Relaxed structures: Fe7B3

In Fe7B3, one B atom in 12 was replaced by C, P or S. All runs used one cell of 40 atoms, in which the atoms and the lattice relaxed.

Fe7B3 (P63mc), spin-polarized, relaxed in PBEsol:
{"group": "P6_3mc", "cell": {"a": 6.981, "c": 4.27}, "sites": [["B", "6c", 0.1884, 0.3769, 0.7743], ["Fe", "2b", "1/3", "2/3", 0.0159], ["Fe", "6c", 0.0876, 0.5438, 0.4908], ["Fe", "6c", 0.1252, 0.2505, 0.2152]]}

C substituting for B in Fe7B3 (P63mc), 1 in 12, spin-polarized, relaxed in PBEsol:
40
Lattice="6.9479 0.0272 0.0062 -3.4504 6.0306 -0.0062 0.0076 -0.0044 8.5562" pbc="T T T"
Fe 0.004 4.036 0.081
Fe 0.008 1.531 0.937
Fe -2.183 5.299 0.858
Fe 2.176 5.285 0.937
B 1.974 1.144 1.185
B 4.996 1.154 1.159
B 3.494 3.776 1.185
Fe -1.294 3.343 2.135
Fe 1.299 3.288 2.1
Fe -0.045 5.507 2.135
Fe 3.496 2.02 2.212
Fe 5.663 0.769 3.035
Fe 1.33 0.716 3.069
Fe 3.542 4.549 3.069
B 0.012 2.269 3.3
C -1.501 4.905 3.311
B 1.538 4.913 3.3
Fe 2.2 2.768 4.236
Fe 3.52 0.566 4.255
Fe 4.767 2.727 4.255
Fe -0.016 4.048 4.309
Fe -2.119 5.262 5.139
Fe 0.015 1.506 5.186
Fe 2.201 5.292 5.186
B 1.983 1.139 5.45
B 3.503 3.771 5.45
B 5.003 1.15 5.493
Fe -1.265 3.274 6.371
Fe 1.287 3.296 6.37
Fe 0.029 5.516 6.371
Fe 3.48 2.029 6.501
Fe 1.312 0.762 7.322
Fe 3.493 4.54 7.322
Fe 5.663 0.769 7.362
B 0.014 2.281 7.604
B -1.488 4.898 7.568
B 1.528 4.905 7.604
Fe 3.486 0.527 8.53
Fe 2.216 2.759 8.517
Fe 4.784 2.775 8.53

P substituting for B in Fe7B3 (P63mc), 1 in 12, spin-polarized, relaxed in PBEsol:
40
Lattice="7.0348 -0.0213 0.0005 -3.5359 6.0817 -0.0005 0.0007 -0.0004 8.6015" pbc="T T T"
Fe -0.01 4.046 0.042
Fe -0.012 1.507 0.883
Fe -2.199 5.31 0.905
Fe 2.188 5.317 0.883
B 1.966 1.147 1.137
B 3.488 3.784 1.137
B 5.04 1.131 1.193
Fe -1.272 3.22 2.07
Fe 1.279 3.302 2.112
Fe 0.075 5.552 2.07
Fe 3.497 2.021 2.203
Fe 1.293 0.839 3.024
Fe 3.419 4.522 3.024
Fe 5.72 0.738 3.079
P -1.554 4.937 3.339
B -0.019 2.294 3.371
B 1.503 4.93 3.371
Fe 3.517 0.545 4.273
Fe 4.785 2.742 4.273
Fe 2.224 2.756 4.271
Fe 0.048 4.012 4.424
Fe -0.003 1.508 5.248
Fe 2.191 5.309 5.248
Fe -2.257 5.343 5.35
B 5.044 1.128 5.496
B 1.986 1.159 5.507
B 3.488 3.761 5.507
Fe -1.299 3.288 6.414
Fe 1.301 3.289 6.412
Fe 0.002 5.541 6.414
Fe 3.518 2.009 6.525
Fe 5.715 0.741 7.377
Fe 1.329 0.76 7.399
Fe 3.505 4.529 7.399
B 0.002 2.284 7.616
B -1.539 4.929 7.614
B 1.522 4.917 7.616
Fe 3.518 0.533 8.553
Fe 4.796 2.747 8.553
Fe 2.199 2.771 8.555

S substituting for B in Fe7B3 (P63mc), 1 in 12, spin-polarized, relaxed in PBEsol:
40
Lattice="7.0115 -0.0025 0.0051 -3.5079 6.0709 -0.0051 0.0062 -0.0036 8.6275" pbc="T T T"
Fe -0.011 4.052 0.05
Fe -0.008 1.519 0.895
Fe -2.201 5.317 0.858
Fe 2.185 5.316 0.895
B 1.968 1.153 1.143
B 3.489 3.788 1.143
B 5.03 1.142 1.194
Fe -1.274 3.25 2.093
Fe 1.287 3.302 2.117
Fe 0.052 5.547 2.093
Fe 3.497 2.027 2.214
Fe 1.304 0.817 3.031
Fe 3.448 4.531 3.031
Fe 5.714 0.746 3.07
B -0.005 2.285 3.373
S -1.54 4.935 3.359
B 1.522 4.93 3.373
Fe 3.535 0.57 4.298
Fe 4.777 2.722 4.298
Fe 2.222 2.763 4.284
Fe 0.045 4.02 4.416
Fe 0.008 1.503 5.253
Fe -2.22 5.327 5.348
Fe 2.206 5.31 5.253
B 5.041 1.135 5.542
B 1.993 1.166 5.53
B 3.49 3.759 5.53
Fe -1.283 3.275 6.429
Fe 1.3 3.295 6.429
Fe 0.026 5.542 6.429
Fe 3.513 2.017 6.561
Fe 5.715 0.746 7.41
Fe 1.329 0.764 7.411
Fe 3.507 4.535 7.411
B -1.519 4.923 7.614
B 0.011 2.287 7.652
B 1.528 4.915 7.652
Fe 3.519 0.536 8.586
Fe 2.204 2.773 8.579
Fe 4.799 2.753 8.586
